Relaxed structures from a DFT study of interstitial O in amorphous In-Ga-Zn oxide (In:Ga:Zn = 5:1:6)

They can include metastable forms and reference structures, such as a clean host or a free molecule. Learned potentials proposed many of the starting structures, and made any amorphous part.

A periodic cell (Ga6In30O91Zn36), relaxed in r2SCAN:
163
Lattice="12.7451 0 0 0 12.7451 0 0 0 12.7451" pbc="T T T"
O 6.189 1.607 0.018
O 6.781 4.52 0.177
Ga 2.958 5.146 0.171
O 8.993 12.541 0.188
O 10.538 6.269 0.289
O 1.143 11.523 0.272
O 3.744 3.501 0.528
O 4.788 11.027 0.525
O 4.13 6.486 0.559
O 9.373 8.929 0.576
O 1.253 1.738 0.833
Zn 8.588 4.008 0.846
Zn 11.32 9.23 0.783
O 1.373 5.676 1.01
Zn 12.476 2.89 1.13
Zn 2.974 11.629 1.085
Zn 12.391 12.53 1.086
Zn 8.971 10.863 1.22
O 10.988 11.09 1.342
In 5.771 3.111 1.454
O 2.579 9.472 1.529
In 9.128 7.017 1.627
O 7.091 7.11 1.71
Zn 3.284 7.626 1.823
In 9.374 1.273 1.857
In 5.672 9.598 1.91
O 11.485 1.247 2.081
In 2.639 2.294 2.206
O 7.705 2.565 2.159
O 9.092 4.979 2.408
O 12.247 8.716 2.467
O 7.659 10.075 2.463
O 12.26 3.879 2.849
O 2.954 12.654 2.795
O 4.614 2.119 2.87
O 2.845 4.261 3.017
O 4.8 8.06 3.122
In 1.096 5.395 3.207
In 1.307 9.456 3.18
O 0.392 11.43 3.191
O 9.066 12.352 3.198
O 5.904 4.614 3.35
Zn 6.201 6.617 3.37
O 2.039 7.325 3.359
In 11.022 11.447 3.442
Zn 10.652 4.906 3.56
O 9.698 7.517 3.565
O 5.295 10.985 3.576
In 4.827 0.289 3.726
Zn 7.318 11.477 3.848
In 7.902 3.7 3.923
Ga 1.509 12.661 3.938
O 1.309 1.783 3.958
O 9.679 2.369 3.974
Ga 11.417 8.086 3.95
Zn 8.478 9.049 3.961
In 11.82 2.117 4.093
O 12.012 6.238 4.093
Ga 4.235 4.355 4.225
O 10.38 9.8 4.538
O 6.778 0.497 4.574
O 7.289 7.502 4.768
O 11.19 0.177 4.942
Zn 9.146 0.753 4.891
In 3.485 7.779 4.871
O 2.475 9.736 4.917
O 9.279 4.858 5.154
Zn 4.324 10.526 5.232
O 4.285 5.904 5.331
O 1.507 4.926 5.43
Zn 8.946 6.714 5.368
O 7.669 10.248 5.452
O 3.854 3.138 5.603
O 12.446 8.428 5.555
O 1.404 12.321 5.726
O 4.307 12.469 5.82
In 1.74 2.852 5.878
O 7.094 3.116 5.887
O 12.438 2.549 6.095
In 0.109 6.373 6.057
Zn 6.584 8.617 6.127
O 4.712 8.935 6.329
Zn 12.329 12.483 6.401
In 6.259 0.621 6.549
O 1.974 7.414 6.551
In 10.789 9.434 6.583
O 8.593 0.27 6.72
Zn 5.479 3.558 6.744
Zn 8.579 4.01 6.755
O 9.964 7.549 6.784
In 1.335 9.442 6.839
Ga 2.794 12.432 6.922
Ga 8.153 11.147 6.959
In 3.023 5.64 7.072
O 12.382 10.621 7.232
O 11.882 5.381 7.545
O 2.272 1.363 7.595
Zn 11.677 3.457 7.601
O 2.778 10.758 7.727
O 6.566 11.602 7.759
O 5.279 1.798 7.888
O 9.732 2.955 7.896
O 9.585 10.574 7.891
O 7.358 8.363 7.952
O 4.583 4.592 8.084
O 11.841 0.336 8.177
O 1.903 4.178 8.215
In 9.876 0.912 8.275
O 8.292 5.433 8.25
Zn 4.301 8.935 8.285
In 10.335 6.321 8.476
In 3.426 2.768 8.739
O 3.503 7.159 8.837
O 6.228 8.679 8.936
Zn 0.711 1.262 8.954
O 0.871 9.037 9.14
Zn 12.323 11.337 9.11
O 12.22 2.817 9.418
In 7.186 6.76 9.426
Zn 8.832 3.862 9.484
Zn 6.001 1.565 9.63
Zn 9.555 9.736 9.671
Zn 2.383 10.566 9.743
In 6.374 10.882 9.701
Zn 4.163 5.515 9.79
O 1.234 12.166 9.848
O 10.387 7.925 9.855
O 4.412 10.249 9.903
O 7.505 2.755 10.224
In 0.9 4.208 10.194
O 10.194 4.956 10.222
In 1.917 7.463 10.163
O 9.681 0.904 10.326
O 1.981 2.261 10.415
O 4.714 2.876 10.407
Zn 12.074 8.814 10.424
O 0.24 6.247 10.451
O 11.15 10.654 10.495
O 5.822 5.768 10.636
O 6.394 0.001 10.657
O 8.066 10.297 10.691
O 2.676 5.281 11.05
In 11.045 2.558 11.202
Zn 6.221 3.877 11.176
Zn 9.795 6.541 11.302
O 7.956 7.136 11.339
O 2.578 9.086 11.332
Zn 10.514 12.172 11.558
In 1.346 0.484 11.713
In 7.987 1.198 11.694
Zn 3.547 2.262 11.804
Zn 4.392 9.617 11.809
O 11.966 0.73 11.928
O 12.412 3.904 12.149
Zn 7.868 8.994 12.062
O 3.386 0.401 12.277
O 12.576 8.392 12.288
Zn 5.274 12.695 12.363
In 12.508 6.107 12.519
O 5.943 8.75 12.598
O 9.475 2.577 12.668
In 6.143 6.59 12.67
Zn 1.323 9.589 12.732

A periodic cell (Ga6In30O91Zn36), relaxed in HSE06:
163
Lattice="12.7451 0 0 0 12.7451 0 0 0 12.7451" pbc="T T T"
O 6.21 1.603 0.016
O 6.763 4.508 0.178
Ga 2.961 5.143 0.176
O 9 12.553 0.187
O 10.562 6.313 0.283
O 1.148 11.533 0.278
O 3.751 3.502 0.537
O 4.787 11.029 0.52
O 4.129 6.48 0.565
O 9.363 8.932 0.588
O 1.273 1.753 0.833
Zn 8.572 3.998 0.841
Zn 11.311 9.218 0.804
O 1.371 5.666 1.013
Zn 12.49 2.893 1.14
Zn 2.979 11.648 1.09
Zn 12.374 12.523 1.082
Zn 8.974 10.869 1.225
O 10.983 11.087 1.374
In 5.777 3.095 1.452
O 2.575 9.471 1.533
In 9.14 7.01 1.624
O 7.115 7.074 1.69
Zn 3.294 7.63 1.83
In 9.377 1.275 1.864
In 5.661 9.624 1.912
O 11.479 1.252 2.083
In 2.646 2.296 2.21
O 7.712 2.569 2.166
O 9.113 4.977 2.387
O 12.264 8.715 2.479
O 7.643 10.089 2.461
O 4.617 2.088 2.84
O 2.954 12.647 2.817
O 12.273 3.875 2.865
O 2.834 4.248 3.03
O 4.804 8.08 3.121
In 1.102 5.395 3.208
In 1.313 9.457 3.174
O 0.384 11.42 3.209
O 9.06 12.367 3.21
O 5.894 4.619 3.342
Zn 6.209 6.631 3.354
O 2.048 7.317 3.362
O 9.714 7.53 3.549
In 11.017 11.452 3.457
Zn 10.663 4.904 3.558
O 5.287 11.002 3.575
In 4.816 0.293 3.746
O 1.304 1.779 3.948
In 7.912 3.722 3.912
Zn 7.311 11.485 3.856
Ga 1.497 12.661 3.934
O 9.682 2.374 3.976
Ga 11.429 8.084 3.952
Zn 8.481 9.057 3.95
In 11.815 2.117 4.094
O 12.031 6.239 4.091
Ga 4.233 4.37 4.224
O 10.391 9.803 4.542
O 6.748 0.489 4.622
O 7.301 7.514 4.755
O 11.191 0.185 4.938
Zn 9.139 0.768 4.903
In 3.476 7.772 4.874
O 2.455 9.716 4.918
O 9.296 4.872 5.13
Zn 4.298 10.514 5.214
O 4.263 5.905 5.336
O 1.51 4.922 5.445
Zn 8.959 6.724 5.353
O 7.675 10.258 5.453
O 3.845 3.132 5.58
O 12.441 8.411 5.565
O 1.398 12.342 5.722
In 1.742 2.845 5.846
O 4.285 12.451 5.83
O 7.101 3.199 5.851
O 12.449 2.57 6.083
In 0.113 6.367 6.052
Zn 6.584 8.621 6.115
O 4.705 8.93 6.317
Zn 12.322 12.47 6.397
In 6.212 0.538 6.58
O 1.969 7.407 6.556
In 10.794 9.419 6.576
O 8.609 0.267 6.745
Zn 5.471 3.533 6.725
Zn 8.588 4.036 6.738
O 9.968 7.547 6.783
In 1.328 9.427 6.844
Ga 2.77 12.43 6.926
Ga 8.178 11.149 6.954
In 3.008 5.627 7.073
O 12.381 10.608 7.22
O 11.875 5.404 7.537
O 2.279 1.371 7.594
Zn 11.697 3.477 7.605
O 2.752 10.757 7.721
O 6.588 11.568 7.769
O 5.297 1.787 7.877
O 9.74 2.97 7.882
O 9.586 10.533 7.875
O 7.311 8.325 7.955
O 4.561 4.571 8.071
O 11.836 0.341 8.169
O 1.904 4.192 8.25
In 9.889 0.946 8.273
O 8.291 5.446 8.253
Zn 4.314 8.913 8.282
In 10.329 6.33 8.471
In 3.418 2.771 8.737
O 3.485 7.15 8.84
O 6.234 8.656 8.928
Zn 0.711 1.268 8.961
O 0.865 9.035 9.14
Zn 12.328 11.341 9.098
O 12.219 2.827 9.434
In 7.186 6.745 9.44
Zn 8.839 3.868 9.47
Zn 6.011 1.575 9.633
Zn 9.551 9.738 9.67
Zn 2.386 10.569 9.737
In 6.374 10.876 9.708
Zn 4.154 5.51 9.783
O 10.391 7.927 9.846
O 4.424 10.247 9.899
O 1.232 12.17 9.858
O 7.512 2.763 10.232
In 0.908 4.205 10.213
O 10.186 4.983 10.206
In 1.91 7.476 10.152
O 9.687 0.927 10.317
O 1.972 2.255 10.418
O 4.703 2.86 10.395
Zn 12.065 8.825 10.436
O 0.272 6.245 10.48
O 11.143 10.666 10.48
O 5.813 5.766 10.634
O 6.41 12.743 10.647
O 8.046 10.263 10.686
O 2.683 5.251 11.062
In 11.063 2.545 11.22
Zn 6.209 3.871 11.174
Zn 9.802 6.554 11.297
O 7.947 7.119 11.34
O 2.578 9.083 11.319
Zn 10.512 12.188 11.539
In 1.352 0.48 11.721
In 7.997 1.207 11.694
Zn 3.528 2.278 11.804
Zn 4.394 9.612 11.808
O 11.977 0.726 11.931
Zn 7.854 8.971 12.073
O 12.404 3.906 12.153
O 3.387 0.41 12.276
O 12.578 8.409 12.295
Zn 5.274 12.704 12.346
In 12.52 6.113 12.525
O 5.929 8.736 12.625
O 9.483 2.574 12.665
In 6.135 6.578 12.675
Zn 1.335 9.595 12.728

A periodic cell (Ga6In30O91Zn36, charge -1, net moment 1 μB), relaxed in r2SCAN:
163
Lattice="12.7451 0 0 0 12.7451 0 0 0 12.7451" pbc="T T T"
O 6.75 4.501 0.152
Ga 2.951 5.118 0.151
O 9.019 12.546 0.198
O 10.546 6.285 0.269
O 1.169 11.524 0.258
O 3.722 3.477 0.543
O 4.121 6.466 0.515
O 9.404 8.938 0.58
O 4.808 11.08 0.65
Zn 8.55 4.014 0.845
Zn 11.363 9.241 0.761
O 1.193 1.688 0.906
O 1.373 5.658 1
Zn 12.44 2.879 1.144
Zn 2.994 11.686 1.089
Zn 12.414 12.546 1.089
Zn 8.995 10.863 1.213
O 11.016 11.094 1.349
In 5.761 3.033 1.394
O 2.574 9.429 1.454
In 9.142 7.021 1.615
O 7.108 7.075 1.687
Zn 3.291 7.606 1.782
In 9.363 1.273 1.867
In 5.68 9.62 1.936
O 11.463 1.225 2.119
In 2.631 2.262 2.214
O 7.688 2.557 2.152
O 9.097 4.975 2.401
O 12.274 8.702 2.442
O 7.681 10.079 2.463
O 2.958 12.647 2.842
O 4.614 2.127 2.892
O 12.243 3.869 2.865
O 2.821 4.229 3.02
O 4.799 8.044 3.09
In 1.336 9.455 3.138
In 1.09 5.381 3.201
O 0.406 11.421 3.208
O 9.063 12.363 3.222
O 5.903 4.611 3.326
Zn 6.209 6.608 3.35
O 2.04 7.31 3.317
In 11.03 11.475 3.442
O 9.716 7.53 3.548
Zn 10.651 4.914 3.568
O 5.331 10.983 3.617
In 4.841 0.283 3.729
In 7.898 3.719 3.916
Ga 11.436 8.106 3.935
Zn 7.342 11.48 3.864
O 1.291 1.757 3.999
O 9.655 2.366 3.994
Zn 8.498 9.058 3.954
Ga 1.514 12.642 3.985
In 11.801 2.112 4.117
O 12.018 6.25 4.082
Ga 4.246 4.3 4.193
O 10.414 9.806 4.524
O 6.773 0.505 4.61
O 7.296 7.507 4.747
In 3.481 7.73 4.823
Zn 9.112 0.761 4.928
O 2.485 9.711 4.91
O 11.176 0.176 4.97
O 9.303 4.881 5.149
Zn 4.326 10.482 5.213
O 4.263 5.852 5.302
Zn 8.963 6.735 5.346
O 1.458 4.902 5.423
O 7.718 10.252 5.449
O 12.461 8.435 5.548
O 3.83 3.107 5.593
O 1.415 12.264 5.768
O 4.297 12.412 5.837
In 1.72 2.83 5.914
O 7.106 3.217 5.87
O 12.417 2.523 6.127
In 0.087 6.382 6.058
Zn 6.673 8.597 6.18
O 4.761 8.85 6.235
Zn 12.329 12.502 6.424
O 1.995 7.39 6.495
In 6.228 0.505 6.585
In 10.821 9.456 6.576
Zn 5.469 3.526 6.716
O 8.558 0.25 6.766
Zn 8.551 4.114 6.779
O 9.999 7.565 6.753
In 1.333 9.403 6.876
In 2.983 5.558 7.019
Ga 8.161 11.095 7.002
Ga 2.807 12.36 6.959
O 12.414 10.643 7.227
O 2.287 1.292 7.621
Zn 11.659 3.475 7.614
O 11.859 5.399 7.552
O 6.527 11.486 7.74
O 2.861 10.671 7.812
O 5.299 1.778 7.863
O 9.707 2.995 7.886
O 7.522 8.47 7.908
O 9.64 10.598 7.898
O 4.547 4.538 8.061
Zn 4.292 8.631 8.087
O 11.817 0.333 8.199
O 1.87 4.074 8.15
In 9.856 0.95 8.289
O 8.258 5.536 8.303
In 10.298 6.346 8.472
In 3.437 2.721 8.732
O 3.393 7.018 8.76
Zn 0.696 1.253 8.957
O 0.681 8.847 8.992
Zn 12.34 11.318 9.116
O 12.227 2.815 9.418
In 7.087 7.052 9.403
O 5.703 8.757 9.36
Zn 8.794 3.945 9.468
Zn 6.081 1.591 9.589
Zn 9.535 9.745 9.668
In 6.319 10.821 9.708
Zn 4.168 5.48 9.774
Zn 2.649 10.825 9.827
O 10.33 7.914 9.872
O 1.231 12.177 9.855
In 1.857 7.493 10.084
O 7.536 2.795 10.233
In 0.923 4.178 10.19
O 10.223 4.926 10.241
O 9.706 0.95 10.342
O 2.006 2.246 10.422
O 4.752 2.872 10.373
Zn 12.021 8.795 10.399
O 6.605 0.037 10.536
O 0.259 6.201 10.457
O 11.145 10.66 10.499
O 4.439 11.128 10.536
O 5.83 5.818 10.581
O 8.037 10.248 10.686
O 2.691 5.209 11.032
Zn 6.25 3.951 11.098
O 2.641 9.156 11.137
In 11.015 2.601 11.192
Zn 9.74 6.502 11.293
O 7.929 7.153 11.354
Zn 10.532 12.203 11.549
In 1.349 0.526 11.73
In 7.979 1.203 11.712
Zn 3.639 2.26 11.793
O 11.972 0.76 11.939
Zn 4.414 9.683 11.882
Zn 7.866 9 12.101
Zn 5.191 12.575 12.07
O 12.415 3.887 12.167
O 12.621 8.406 12.243
O 3.357 0.469 12.391
In 12.51 6.093 12.506
In 6.138 6.594 12.643
O 5.933 8.763 12.646
Zn 1.386 9.613 12.62
O 6.124 1.517 12.716
O 9.471 2.586 12.694

A periodic cell (Ga6In30O91Zn36, charge -1, net moment 1 μB), relaxed in HSE06:
163
Lattice="12.7451 0 0 0 12.7451 0 0 0 12.7451" pbc="T T T"
O 6.723 4.473 0.16
Ga 2.955 5.089 0.179
O 9.032 12.555 0.192
O 10.581 6.339 0.264
O 1.172 11.538 0.268
O 4.114 6.447 0.523
O 3.737 3.452 0.575
O 9.388 8.939 0.591
O 4.798 11.074 0.645
Zn 8.527 3.997 0.845
Zn 11.348 9.222 0.783
O 1.227 1.713 0.904
O 1.37 5.638 1.014
Zn 3.001 11.727 1.081
Zn 12.395 12.539 1.087
Zn 12.461 2.883 1.153
Zn 8.996 10.869 1.214
In 5.768 2.983 1.386
O 11.011 11.086 1.375
O 2.565 9.412 1.454
In 9.152 7.009 1.609
O 7.128 7.036 1.668
Zn 3.295 7.598 1.792
In 9.369 1.274 1.864
In 5.661 9.639 1.94
O 11.462 1.237 2.115
In 2.642 2.273 2.232
O 7.693 2.554 2.164
O 9.114 4.971 2.379
O 12.288 8.7 2.454
O 7.659 10.092 2.455
O 4.623 2.1 2.882
O 12.255 3.869 2.88
O 2.958 12.652 2.854
O 2.82 4.23 3.04
O 4.797 8.057 3.093
In 1.34 9.457 3.127
In 1.091 5.381 3.214
O 0.4 11.415 3.214
O 9.063 12.373 3.221
Zn 6.22 6.623 3.339
O 2.043 7.302 3.329
O 5.903 4.624 3.353
O 9.732 7.537 3.527
In 11.026 11.474 3.452
Zn 10.654 4.91 3.566
O 5.318 10.993 3.622
In 4.832 0.282 3.752
In 7.895 3.731 3.912
Ga 11.447 8.098 3.935
Zn 8.504 9.065 3.932
Zn 7.335 11.486 3.863
O 1.287 1.765 3.99
O 9.66 2.377 3.991
Ga 1.499 12.652 3.967
In 11.797 2.118 4.113
O 12.028 6.247 4.091
Ga 4.246 4.327 4.206
O 10.422 9.806 4.522
O 6.755 0.493 4.643
O 7.313 7.529 4.727
In 3.466 7.727 4.83
Zn 9.113 0.774 4.925
O 2.467 9.699 4.905
O 11.18 0.187 4.952
O 9.293 4.891 5.13
Zn 4.297 10.481 5.212
O 4.24 5.865 5.325
Zn 8.972 6.747 5.331
O 1.459 4.91 5.443
O 7.729 10.268 5.446
O 12.463 8.425 5.549
O 3.818 3.118 5.586
O 1.408 12.297 5.748
O 4.285 12.409 5.842
In 1.717 2.834 5.893
O 7.103 3.255 5.856
O 12.422 2.551 6.112
In 0.091 6.388 6.062
Zn 6.667 8.626 6.143
O 4.748 8.847 6.232
Zn 12.323 12.503 6.411
O 1.994 7.397 6.521
In 6.206 0.466 6.602
In 10.826 9.439 6.565
Zn 5.46 3.508 6.716
O 10.008 7.561 6.747
O 8.585 0.26 6.78
Zn 8.552 4.124 6.767
In 1.328 9.412 6.867
Ga 2.782 12.383 6.947
In 2.968 5.546 7.032
Ga 8.189 11.12 6.985
O 12.407 10.643 7.194
O 2.287 1.315 7.61
Zn 11.681 3.502 7.621
O 11.857 5.429 7.553
O 6.557 11.475 7.742
O 2.812 10.714 7.797
O 5.309 1.766 7.857
O 9.718 3.012 7.877
O 7.49 8.411 7.899
O 9.635 10.553 7.876
O 4.529 4.526 8.066
Zn 4.347 8.534 8.08
O 11.819 0.342 8.185
O 1.87 4.081 8.179
In 9.879 0.988 8.285
O 8.255 5.541 8.307
In 10.286 6.355 8.465
In 3.431 2.722 8.734
O 3.37 6.994 8.787
Zn 0.697 1.261 8.964
O 0.635 8.873 8.976
Zn 12.353 11.315 9.091
O 12.225 2.829 9.436
In 7.082 7.02 9.426
O 5.736 8.733 9.352
Zn 8.804 3.95 9.464
Zn 6.09 1.59 9.591
Zn 9.527 9.75 9.663
In 6.334 10.808 9.7
Zn 4.139 5.456 9.8
Zn 2.675 10.863 9.811
O 10.326 7.915 9.862
O 1.225 12.183 9.865
In 1.829 7.559 10.043
O 7.541 2.801 10.238
In 0.934 4.168 10.212
O 10.222 4.957 10.224
O 9.721 0.975 10.33
O 1.991 2.224 10.416
O 4.742 2.834 10.369
Zn 11.992 8.818 10.418
O 6.631 0.028 10.521
O 0.339 6.205 10.496
O 11.135 10.679 10.472
O 4.469 11.117 10.523
O 5.812 5.805 10.591
O 8.022 10.213 10.687
Zn 6.232 3.932 11.099
O 2.715 5.071 11.073
O 2.632 9.178 11.116
In 11.032 2.591 11.211
Zn 9.752 6.517 11.291
O 7.918 7.122 11.363
Zn 10.534 12.219 11.528
In 1.348 0.519 11.737
In 7.992 1.2 11.7
Zn 3.589 2.283 11.791
O 11.981 0.76 11.947
Zn 4.415 9.682 11.88
Zn 7.843 8.968 12.109
Zn 5.198 12.575 12.056
O 12.404 3.894 12.17
O 12.621 8.428 12.245
O 3.361 0.466 12.359
In 12.532 6.098 12.513
Zn 1.393 9.625 12.617
O 6.16 1.486 12.72
O 9.472 2.58 12.69
In 6.124 6.571 12.653
O 5.912 8.741 12.672

A periodic cell (Ga6In30O91Zn36, charge -1, net moment 1 μB), relaxed in r2SCAN:
163
Lattice="12.7451 0 0 0 12.7451 0 0 0 12.7451" pbc="T T T"
O 6.211 1.539 0.082
O 6.775 4.465 0.183
O 10.529 6.303 0.222
O 9.042 12.526 0.155
Ga 2.943 5.076 0.328
O 1.106 11.577 0.287
O 9.334 8.901 0.507
O 4.778 11.007 0.492
O 3.785 3.433 0.67
O 4.126 6.418 0.651
O 1.308 1.835 0.792
Zn 8.577 3.997 0.847
Zn 11.287 9.183 0.8
Zn 12.311 12.521 1.042
Zn 12.504 2.932 1.106
O 1.332 5.662 1.089
Zn 2.974 11.646 1.062
Zn 8.978 10.824 1.154
O 2.538 9.461 1.431
O 10.989 11.043 1.379
In 5.787 3.064 1.494
In 9.134 6.997 1.621
O 7.097 7.047 1.693
In 9.4 1.256 1.832
Zn 3.287 7.654 1.801
In 5.7 9.612 1.88
O 11.512 1.262 2.038
O 7.728 2.537 2.167
In 2.655 2.25 2.257
O 9.14 4.957 2.398
O 12.217 8.655 2.479
O 7.689 10.064 2.458
O 2.97 12.662 2.784
O 12.293 3.88 2.856
O 4.628 2.162 3.013
O 2.802 4.21 3.14
O 4.811 8.098 3.067
In 1.292 9.444 3.103
O 0.413 11.407 3.236
O 9.11 12.347 3.199
In 1.096 5.419 3.251
O 5.954 4.605 3.354
Zn 6.19 6.644 3.386
O 2.038 7.347 3.351
In 11.043 11.414 3.472
Zn 10.675 4.878 3.589
O 9.695 7.488 3.573
O 5.313 10.992 3.573
In 4.861 0.278 3.734
Zn 7.343 11.457 3.846
O 9.716 2.383 3.943
In 7.924 3.686 3.913
O 1.335 1.728 3.98
Ga 11.417 8.042 3.988
Zn 8.462 9.03 3.996
Ga 1.574 12.591 4.008
In 11.852 2.108 4.059
Ga 4.293 4.353 4.239
O 12.03 6.2 4.189
O 6.839 0.488 4.54
O 10.373 9.771 4.556
O 7.274 7.519 4.823
In 3.508 7.863 4.824
O 2.477 9.79 4.822
O 11.257 0.19 4.932
Zn 9.201 0.764 4.853
O 9.267 4.85 5.155
O 4.351 5.998 5.19
Zn 4.338 10.602 5.284
Zn 8.934 6.704 5.38
O 7.648 10.221 5.478
O 1.6 4.97 5.592
O 12.445 8.403 5.582
In 1.772 2.885 5.79
O 3.922 3.34 5.772
O 1.519 12.294 5.799
O 4.352 12.566 5.838
O 7.105 3.042 5.891
O 12.42 2.702 6.012
In 0.191 6.404 6.156
Zn 6.616 8.55 6.296
O 4.706 8.973 6.258
Zn 12.414 12.517 6.397
In 6.326 0.824 6.493
O 2.059 7.462 6.576
In 10.788 9.418 6.608
O 8.68 0.301 6.673
Zn 8.594 3.978 6.745
In 1.353 9.505 6.732
O 9.888 7.567 6.825
Zn 5.602 3.763 6.881
Ga 8.156 11.221 6.899
In 3.274 5.709 7.037
O 12.369 10.659 7.115
Ga 2.907 12.507 7.083
O 2.045 1.54 7.439
Zn 11.658 3.513 7.559
O 11.893 5.441 7.626
O 2.776 10.691 7.685
O 6.62 11.78 7.734
O 5.385 2.002 7.884
O 9.75 2.938 7.889
O 9.51 10.527 7.88
O 5.213 5.259 7.973
O 11.877 0.285 8.198
O 8.295 5.39 8.229
In 9.933 0.895 8.255
O 6.523 8.378 8.258
Zn 4.517 8.786 8.257
In 10.258 6.315 8.502
O 2.524 4.357 8.551
In 3.39 2.389 8.809
O 3.741 0.128 8.866
Zn 0.631 1.294 8.942
O 3.519 7.185 8.929
O 0.485 9.003 8.989
In 6.704 6.505 9.123
Zn 12.515 11.128 9.068
O 12.273 2.93 9.369
Zn 8.761 3.823 9.454
Zn 5.971 1.494 9.64
In 6.488 10.923 9.604
Zn 9.567 9.714 9.659
Zn 2.911 11.05 9.651
Zn 3.915 5.334 9.811
O 4.649 10.087 9.829
O 1.304 12.17 9.82
O 10.284 7.86 9.918
In 1.839 7.76 9.951
O 7.454 2.737 10.244
O 9.681 0.963 10.296
In 0.983 4.221 10.259
O 10.165 4.825 10.269
O 1.91 2.192 10.429
O 4.679 2.804 10.42
O 11.161 10.673 10.445
O 0.413 6.307 10.48
Zn 11.939 8.738 10.481
O 5.577 5.683 10.703
O 8.056 10.224 10.667
O 6.446 12.718 10.677
In 11.011 2.695 11.145
O 2.555 9.364 11.145
Zn 6.156 3.859 11.178
O 7.772 7.004 11.161
O 2.674 4.944 11.278
Zn 9.59 6.412 11.294
Zn 10.548 12.231 11.445
In 1.328 0.514 11.721
In 7.996 1.207 11.707
Zn 4.403 9.579 11.774
O 11.959 0.8 11.878
Zn 3.485 2.317 11.858
Zn 7.835 8.826 11.941
O 12.404 3.955 12.142
O 3.381 0.401 12.28
O 12.585 8.42 12.302
Zn 5.266 12.682 12.336
In 12.533 6.146 12.505
In 6.109 6.532 12.64
O 5.914 8.702 12.6
Zn 1.317 9.676 12.612
O 9.482 2.575 12.669

A periodic cell (Ga6In30O91Zn36, charge -1, net moment 1 μB), relaxed in HSE06:
163
Lattice="12.7451 0 0 0 12.7451 0 0 0 12.7451" pbc="T T T"
O 6.239 1.551 0.089
O 6.76 4.464 0.206
O 10.547 6.341 0.22
O 9.043 12.542 0.16
Ga 2.95 5.077 0.332
O 1.12 11.58 0.278
O 9.328 8.908 0.517
O 4.78 11.02 0.483
O 4.12 6.431 0.626
O 3.795 3.442 0.688
O 1.323 1.838 0.795
Zn 11.285 9.176 0.809
Zn 8.565 3.989 0.853
Zn 12.316 12.523 1.036
Zn 12.513 2.923 1.114
O 1.332 5.661 1.079
Zn 2.981 11.676 1.06
Zn 8.981 10.831 1.163
O 2.54 9.458 1.438
O 10.992 11.047 1.386
In 5.793 3.053 1.505
In 9.143 6.994 1.618
O 7.117 7.021 1.677
In 9.407 1.257 1.844
Zn 3.297 7.653 1.808
In 5.684 9.638 1.886
O 11.509 1.264 2.044
O 7.738 2.54 2.181
In 2.66 2.258 2.257
O 9.153 4.961 2.387
O 12.234 8.667 2.489
O 7.669 10.08 2.458
O 2.966 12.661 2.8
O 12.303 3.878 2.862
O 4.626 2.131 2.984
O 2.796 4.212 3.144
O 4.815 8.107 3.068
In 1.303 9.448 3.099
In 1.099 5.42 3.235
O 0.409 11.402 3.235
O 9.111 12.355 3.205
O 5.947 4.603 3.372
Zn 6.205 6.651 3.366
O 2.045 7.339 3.353
In 11.043 11.413 3.467
Zn 10.68 4.873 3.584
O 9.711 7.501 3.558
O 5.296 11.005 3.572
In 4.84 0.279 3.761
O 9.727 2.387 3.95
In 7.927 3.687 3.917
Zn 7.331 11.464 3.855
O 1.336 1.737 3.975
Ga 11.43 8.04 3.984
Zn 8.463 9.039 3.987
Ga 1.554 12.603 3.994
In 11.857 2.112 4.061
Ga 4.28 4.371 4.245
O 12.048 6.198 4.176
O 6.809 0.482 4.562
O 10.381 9.778 4.552
O 7.288 7.524 4.802
In 3.5 7.854 4.828
O 2.457 9.767 4.828
O 11.269 0.189 4.912
Zn 9.226 0.763 4.86
O 9.26 4.853 5.141
O 4.325 5.998 5.213
Zn 4.32 10.592 5.28
Zn 8.946 6.708 5.364
O 7.645 10.232 5.481
O 1.608 4.962 5.619
O 12.429 8.382 5.591
O 3.916 3.317 5.745
In 1.773 2.882 5.787
O 1.503 12.311 5.781
O 7.112 3.05 5.884
O 4.338 12.554 5.853
O 12.429 2.713 6.005
In 0.193 6.389 6.143
Zn 6.604 8.538 6.273
O 4.694 8.966 6.256
Zn 12.4 12.487 6.388
In 6.32 0.818 6.502
O 2.043 7.456 6.582
In 10.778 9.407 6.594
O 8.697 0.299 6.684
Zn 8.597 3.982 6.737
In 1.34 9.485 6.735
O 9.883 7.566 6.822
Zn 5.582 3.749 6.858
Ga 8.159 11.226 6.9
In 3.258 5.711 7.056
O 12.361 10.633 7.116
Ga 2.875 12.503 7.066
O 2.064 1.539 7.441
Zn 11.673 3.524 7.565
O 11.877 5.458 7.606
O 2.729 10.708 7.675
O 6.636 11.797 7.749
O 5.391 1.992 7.884
O 9.759 2.945 7.884
O 9.502 10.499 7.856
O 5.192 5.237 7.974
O 11.863 0.292 8.175
O 8.298 5.386 8.228
O 6.521 8.296 8.223
In 9.939 0.921 8.255
Zn 4.557 8.736 8.271
In 10.253 6.324 8.494
O 2.518 4.349 8.555
In 3.399 2.408 8.803
O 3.729 0.137 8.869
Zn 0.634 1.278 8.94
O 3.497 7.166 8.937
O 0.512 9.011 9.015
In 6.701 6.461 9.112
Zn 12.492 11.155 9.066
O 12.279 2.925 9.383
Zn 8.792 3.833 9.455
Zn 6.012 1.558 9.647
Zn 9.539 9.715 9.646
Zn 2.809 10.902 9.648
In 6.462 10.976 9.622
Zn 3.916 5.323 9.821
O 4.662 10.072 9.814
O 1.298 12.178 9.818
O 10.294 7.868 9.9
In 1.83 7.744 9.956
O 9.687 0.988 10.291
O 7.48 2.769 10.275
In 0.991 4.198 10.276
O 10.181 4.858 10.255
O 1.918 2.178 10.416
O 4.678 2.814 10.415
O 11.129 10.683 10.429
O 0.46 6.28 10.51
Zn 11.928 8.777 10.484
O 8.011 10.2 10.638
O 6.453 0.011 10.676
O 5.586 5.685 10.703
O 2.565 9.341 11.139
In 11.032 2.678 11.161
Zn 6.151 3.863 11.203
O 7.771 6.995 11.179
O 2.692 4.872 11.29
Zn 9.603 6.437 11.286
Zn 10.546 12.246 11.44
In 1.343 0.5 11.708
In 8.011 1.226 11.719
Zn 4.423 9.585 11.766
O 11.974 0.797 11.881
Zn 3.462 2.355 11.856
Zn 7.822 8.821 11.944
O 12.4 3.951 12.145
O 3.383 0.434 12.294
O 12.588 8.431 12.296
Zn 5.262 12.716 12.336
In 12.534 6.143 12.504
In 6.112 6.533 12.641
O 5.908 8.701 12.631
Zn 1.333 9.671 12.616
O 9.495 2.579 12.673
